Relaxed structures: amorphous Fe63B19Ta18

A learned potential made each cell by melting and quenching, and DFT then relaxed it at 0 K.

A cell of the glass, with its volume free (B18Fe62Ta18), relaxed in r2SCAN:
98
Lattice="10.4845 0 0 0 10.4845 0 0 0 10.4845" pbc="T T T"
Fe 4.682 7.588 0.247
Fe 4.891 1.026 0.333
Fe 0.952 2.363 0.348
Fe 8.601 2.349 0.403
Fe 6.204 9.5 0.438
Fe 8.527 10.002 0.418
Fe 8.082 4.718 0.462
Fe 3.883 3.052 0.599
B 6.915 1.082 0.679
Fe 0.283 4.926 0.761
Fe 10.399 8.167 1.271
Fe 3.511 9.428 1.256
Fe 10.326 0.688 1.555
B 7.956 8.141 1.582
B 1.891 8.172 1.71
Ta 6.363 3.196 1.793
Fe 2.297 4.296 1.819
B 1.157 6.555 1.843
B 4.513 4.636 1.929
Ta 2.527 1.208 2.069
Ta 6.284 6.17 2.096
B 1.219 9.666 2.27
Ta 9.247 6.207 2.383
B 7.185 9.597 2.35
Fe 5.495 0.634 2.532
Fe 7.937 1.169 2.518
Ta 3.436 6.627 2.497
Fe 5.454 8.532 2.515
Ta 10.141 2.984 2.575
Fe 4.099 2.986 3.14
Ta 9.301 9.441 3.076
Fe 1.041 5.413 3.624
Fe 0.793 7.806 3.626
Fe 2.806 9.076 3.671
Fe 7.6 4.483 3.79
Fe 7.479 7.729 3.796
Fe 0.875 0.487 3.941
B 4.64 9.75 3.866
Fe 1.919 2.973 3.955
Fe 5.195 4.896 3.969
Fe 6.239 2.36 4.259
Fe 3.812 1.053 4.592
Ta 6.743 10.22 4.609
Fe 8.749 1.545 4.704
Fe 9.755 4.244 4.741
B 0.221 2.285 4.937
Fe 3.089 5.686 4.932
Ta 5.141 7.566 4.915
Fe 9.315 6.733 4.965
Fe 9.753 9.166 5.447
B 4.09 9.648 5.495
B 6.024 3.952 5.581
B 10.399 0.694 5.804
Fe 3.96 3.339 5.829
Fe 7.185 5.773 5.824
Fe 1.775 9.644 5.827
Fe 1.361 4.125 5.871
B 4.98 5.393 6.049
Ta 1.15 6.967 6.025
Fe 1.86 1.604 6.136
Fe 7.91 3.379 6.078
Fe 7.556 8.166 6.29
Fe 5.997 1.856 6.669
Fe 3.466 8.161 6.798
Fe 3.874 0.643 7.046
Fe 10.03 2.472 6.96
Fe 9.714 5.043 6.97
Fe 5.702 9.658 6.976
Ta 8.294 0.24 7.074
B 2.468 3.241 7.401
Fe 9.624 7.966 7.519
Fe 5.833 4.263 7.623
Fe 0.295 10.248 7.627
Ta 3.094 5.435 7.666
Ta 5.602 7.018 7.802
B 0.983 4.08 7.903
B 2.245 10.296 8.09
Fe 8.033 2.708 8.33
Fe 1.749 8.188 8.338
Fe 1.306 1.878 8.442
Fe 4.135 2.738 8.497
Ta 7.856 5.535 8.604
Fe 7.322 8.782 8.69
B 3.62 7.261 8.912
Fe 6.535 0.706 9.02
Ta 0.401 6.122 8.954
B 9.374 9.47 8.982
Ta 4.239 9.487 9.109
Fe 9.657 1.054 9.314
Fe 9.967 3.702 9.312
Fe 2.186 3.989 9.632
Fe 6.235 3.009 9.719
Fe 2.915 1.089 9.819
Fe 9.174 7.685 9.968
Ta 4.809 5.188 10.12
Ta 1.136 9.816 10.276
Fe 6.992 7.17 10.431
Fe 2.308 6.98 10.469

A cell of the glass, with its volume free (B20Fe64Ta18), relaxed in r2SCAN:
102
Lattice="10.5742 0 0 0 10.5742 0 0 0 10.5742" pbc="T T T"
Fe 5.101 1.762 0.194
B 0.506 2.372 0.178
Fe 4.818 9.648 0.36
Fe 4.48 6.903 0.499
Fe 2.429 8.975 0.746
Fe 7.062 10.455 0.846
Fe 9.216 1.807 0.885
Fe 2.533 2.374 0.871
B 6.094 3.472 0.852
Fe 0.319 6.355 0.902
B 9.185 10.312 0.928
Fe 8.068 6.597 1.203
B 2.51 6.875 1.205
Fe 0.009 8.925 1.488
Fe 2.749 4.846 1.626
Fe 7.942 3.97 1.766
Fe 0.144 3.573 1.919
Fe 5.729 5.44 1.984
Fe 4.578 3.158 2.142
Ta 0.699 0.885 2.18
Fe 6.85 1.902 2.194
B 9.493 5.332 2.169
Ta 4.171 0.42 2.28
Ta 5.68 8.344 2.253
Fe 8.276 8.839 2.367
Fe 1.316 7.569 2.652
Fe 8.824 0.478 2.888
B 9.101 2.512 2.887
Fe 3.537 6.948 2.972
B 7.771 5.568 3.091
B 7.321 7.157 3.262
Fe 2.299 9.687 3.427
Ta 1.002 5.182 3.547
Ta 2.517 2.627 3.632
Fe 9.49 6.979 3.615
Fe 6.499 10.427 3.686
Fe 10.54 9.395 3.868
Fe 6.447 4.089 3.997
Fe 9.042 4.338 3.987
Fe 3.992 4.664 3.965
Fe 5.231 1.983 4.117
Fe 5.529 6.56 4.271
B 1.323 0.696 4.54
B 8.446 9.887 4.503
Ta 7.817 1.922 4.914
Ta 0.012 2.756 4.927
Fe 7.027 8.443 4.893
Ta 4.256 8.739 4.897
B 3.52 6.424 5.039
Ta 1.455 7.475 5.071
Fe 3.366 0.624 5.209
Fe 9.99 0.385 5.39
Ta 7.659 6.03 5.572
Fe 2.144 4.663 5.745
Fe 9.491 8.29 5.799
Fe 5.556 0.22 5.918
Fe 4.319 3.006 5.95
Fe 10.212 5.64 5.958
Fe 1.48 9.83 6.126
B 8.836 3.9 6.205
Fe 4.876 5.38 6.219
Fe 2.001 2.148 6.444
Fe 6.613 3.793 6.422
Ta 7.871 10.321 6.785
B 6.315 1.769 7.041
Fe 3.318 7.145 7.084
Fe 5.874 8.407 7.148
Fe 3.78 9.778 7.288
B 1.401 5.757 7.415
Fe 0.808 7.704 7.364
Ta 10.501 0.903 7.666
Fe 8.047 7.481 7.716
B 2.259 0.519 7.772
Fe 4.053 1.568 7.787
Fe 8.214 2.39 7.781
Ta 0.133 3.766 7.766
Ta 3.162 4.23 8.007
Fe 8.048 4.838 8.116
Fe 9.874 9.128 8.246
Ta 5.512 6.14 8.505
Fe 5.677 3.239 8.602
Fe 1.845 9.272 8.685
Ta 5.963 0.24 8.838
B 7.71 9.234 8.76
Ta 10.123 6.325 8.949
Fe 1.716 2.112 9.053
Fe 4.201 8.438 9.114
Fe 8.636 0.373 9.501
B 9.768 2.237 9.477
B 7.846 6.549 9.545
Ta 2.365 6.653 9.525
B 3.655 2.573 9.593
Fe 3.209 0.367 9.808
Fe 6.509 8.11 10.043
B 0.504 8.259 10.033
Fe 7.453 2.493 10.108
Fe 1.364 4.312 10.214
Fe 0.44 0.117 10.255
Fe 8.902 8.443 10.335
Fe 9.397 4.244 10.406
Fe 6.812 5.033 10.37
Fe 4.318 4.371 10.478

A cell of the glass, with its volume free (B18Fe62Ta18), relaxed in r2SCAN:
98
Lattice="10.4984 0 0 0 10.4984 0 0 0 10.4984" pbc="T T T"
Fe 3.131 3.2 0.241
Fe 5.571 4.621 0.154
Fe 4.424 7.379 0.225
Fe 4.483 0.962 0.284
Fe 8.001 4.893 0.547
Fe 6.087 9.429 0.636
B 0.376 6.997 0.726
Fe 0.469 9.105 0.776
Ta 0.575 3.308 0.865
Ta 8.522 7.563 0.919
Fe 6.887 1.617 1.039
Fe 1.759 5.479 1.078
Fe 3.475 9.538 1.187
B 9.904 5.552 1.502
Ta 9.797 0.921 1.597
Fe 6.196 6.587 1.675
Fe 2.318 7.66 1.826
Fe 4.137 5.162 1.919
Fe 4.638 2.726 2.077
Fe 8.92 3.421 2.133
B 9.425 9.216 2.227
Ta 2.424 1.218 2.314
Fe 7.491 10.19 2.285
Fe 6.524 4.116 2.441
B 4.268 7.189 2.426
Fe 5.13 0.559 2.94
Fe 1.014 9.705 2.988
Fe 2.563 3.654 3.067
Ta 0.033 7.289 3.078
Fe 0.391 4.636 3.209
Fe 7.676 8.076 3.248
Ta 8.198 5.672 3.348
Fe 5.281 8.733 3.352
Fe 2.7 6.009 3.547
Fe 0.246 2.256 3.597
Ta 7.647 1.874 3.694
B 2.093 7.961 3.943
Fe 5.392 6.22 3.985
Fe 3.14 9.788 4.125
Fe 5.42 3.339 4.332
B 6.638 10.192 4.331
Ta 9.154 9.863 4.394
Fe 9.039 3.773 4.816
B 10.097 5.616 4.773
Fe 1.15 0.518 4.987
B 5.791 1.396 5.01
Ta 3.289 1.876 5.091
Fe 3.785 7.716 5.277
Fe 1.359 6.404 5.449
Fe 0.879 8.771 5.357
Fe 9.298 7.38 5.495
Fe 9.566 1.491 5.647
Ta 3.609 4.781 5.59
Ta 6.788 8.079 5.634
Fe 1.011 3.614 5.684
Fe 6.648 4.888 5.69
Fe 7.356 0.416 6.151
B 5.19 6.371 6.203
Ta 4.863 10.193 6.183
Fe 7.461 2.686 6.291
Fe 5.188 2.565 6.848
B 9.491 3.12 6.849
Fe 9.787 5.201 6.757
Ta 2.457 9.279 7.217
Ta 1.018 1.454 7.34
B 6.543 6.207 7.337
Ta 9.054 9.506 7.32
Fe 0.458 7.495 7.441
Fe 3.277 6.66 7.469
B 6.561 9.5 7.518
Fe 8.407 6.874 7.607
Fe 1.449 5.337 7.725
Fe 2.893 3.46 7.799
Fe 5.058 4.91 7.839
Fe 5.234 7.815 7.761
Fe 9.079 1.488 8.102
Ta 7.722 4.234 8.341
Fe 3.503 1.162 8.403
Fe 10.487 3.543 8.577
Ta 6.697 0.94 8.828
Fe 7.348 8.545 9.14
Fe 4.707 9.534 9.119
Fe 0.575 10.06 9.055
B 1.673 2.557 9.339
Fe 5.006 2.889 9.271
Fe 9.85 7.935 9.395
B 8.366 6.308 9.489
B 1.665 4.371 9.562
Fe 3.512 5.358 9.608
Fe 6.358 6.492 9.558
Ta 2.015 7.613 9.618
B 2.748 9.892 9.575
B 0.076 1.61 9.662
Fe 10.231 5.562 9.809
Fe 8.775 2.519 10.204
B 6.879 3.108 10.154
Fe 8.66 10.196 10.237
Fe 1.878 0.924 10.474

A cell of the glass, with its volume free (B20Fe64Ta18), relaxed in r2SCAN:
102
Lattice="10.5835 0 0 0 10.5835 0 0 0 10.5835" pbc="T T T"
Fe 8.34 9.344 0.063
Fe 4.636 0.388 0.24
B 4.584 8.797 0.281
Fe 10.279 7.952 0.356
Fe 2.261 9.348 0.407
Fe 5.104 2.762 0.529
Ta 6.646 7.347 0.474
B 9.792 4.032 0.7
Fe 8.898 5.8 0.675
Fe 1.936 6.753 0.752
Ta 2.642 1.636 0.857
Fe 6.958 1.22 1.052
Fe 9.445 2.198 1.423
Fe 7.502 3.615 1.417
Fe 5.356 5.079 1.737
B 3.326 5.506 1.737
Ta 1.104 4.075 1.881
Fe 5.865 9.439 1.924
Fe 0.732 0.806 2.004
B 0.1 6.354 1.956
Fe 3.866 7.672 2.025
B 7.327 5.666 2.067
Ta 8.967 10.477 2.366
B 5.791 3.061 2.542
Fe 3.664 3.562 2.537
Ta 0.768 8.585 2.536
Fe 3.051 10.086 2.546
Fe 4.851 1.145 2.617
Ta 8.635 7.527 2.596
Fe 9.156 4.61 2.881
B 6.79 0.382 2.965
Fe 2.028 6.189 3.144
Fe 6.013 6.92 3.214
Fe 2.382 1.825 3.483
B 4.691 8.976 3.614
Fe 7.621 2.236 3.721
Fe 10.32 2.392 3.777
Fe 6.762 4.542 3.82
Fe 4.117 5.564 3.979
Fe 2.501 8.232 4.223
Fe 0.765 10.524 4.161
B 7.766 0.045 4.335
Ta 10.541 6.2 4.386
Fe 9.119 8.987 4.539
Fe 6.79 8.486 4.624
Fe 5.712 0.023 4.681
Ta 4.784 2.66 4.73
Ta 1.885 3.95 4.794
Fe 8.118 6.211 4.994
Ta 3.232 0.04 5.132
Fe 4.425 7.776 5.232
B 1.255 1.622 5.272
Fe 9.111 3.895 5.487
Ta 9.496 0.798 5.772
Ta 0.53 8.665 5.872
B 7.551 9.948 5.899
Fe 2.228 6.461 6.026
Fe 7.015 1.449 6.067
Ta 5.953 6.197 6.138
Fe 6.548 3.725 6.24
Fe 3.902 4.647 6.251
B 0.442 4.846 6.304
Fe 2.799 2.318 6.697
Fe 8.257 7.984 6.708
Fe 1.123 0.222 6.817
Fe 0.432 2.718 6.856
Fe 2.903 8.861 6.92
Fe 10.19 6.604 7.026
Fe 4.975 0.854 7.128
B 4.791 2.923 7.174
Ta 5.735 9.013 7.162
B 3.056 0.372 7.472
Fe 7.875 5.174 7.552
Fe 8.709 2.499 7.711
Fe 7.801 0.042 7.918
Fe 1.935 4.682 7.858
Fe 3.862 6.915 7.872
Fe 10.017 4.519 8.077
B 10.202 0.978 8.188
Fe 9.802 9.452 8.334
Fe 4.863 4.651 8.353
Fe 6.473 6.916 8.515
B 7.736 8.664 8.7
Ta 1.268 8.009 8.756
Fe 3.667 2.063 8.924
Ta 6.396 2.32 8.866
Fe 1.713 0.506 9.006
Fe 3.73 9.706 8.998
Fe 9.106 7.175 9.051
B 4.994 8.047 9.302
B 2.499 6.208 9.377
B 7.851 5.762 9.553
Ta 0.469 2.72 9.737
Fe 6.24 9.819 9.694
Fe 8.526 3.81 9.782
Fe 8.664 1.115 9.866
B 3.258 7.822 9.887
Fe 0.478 5.511 9.966
Fe 6.306 4.69 10.114
Ta 3.031 4.227 10.377
Fe 4.43 6.312 10.49
Fe 0.067 10.433 10.502
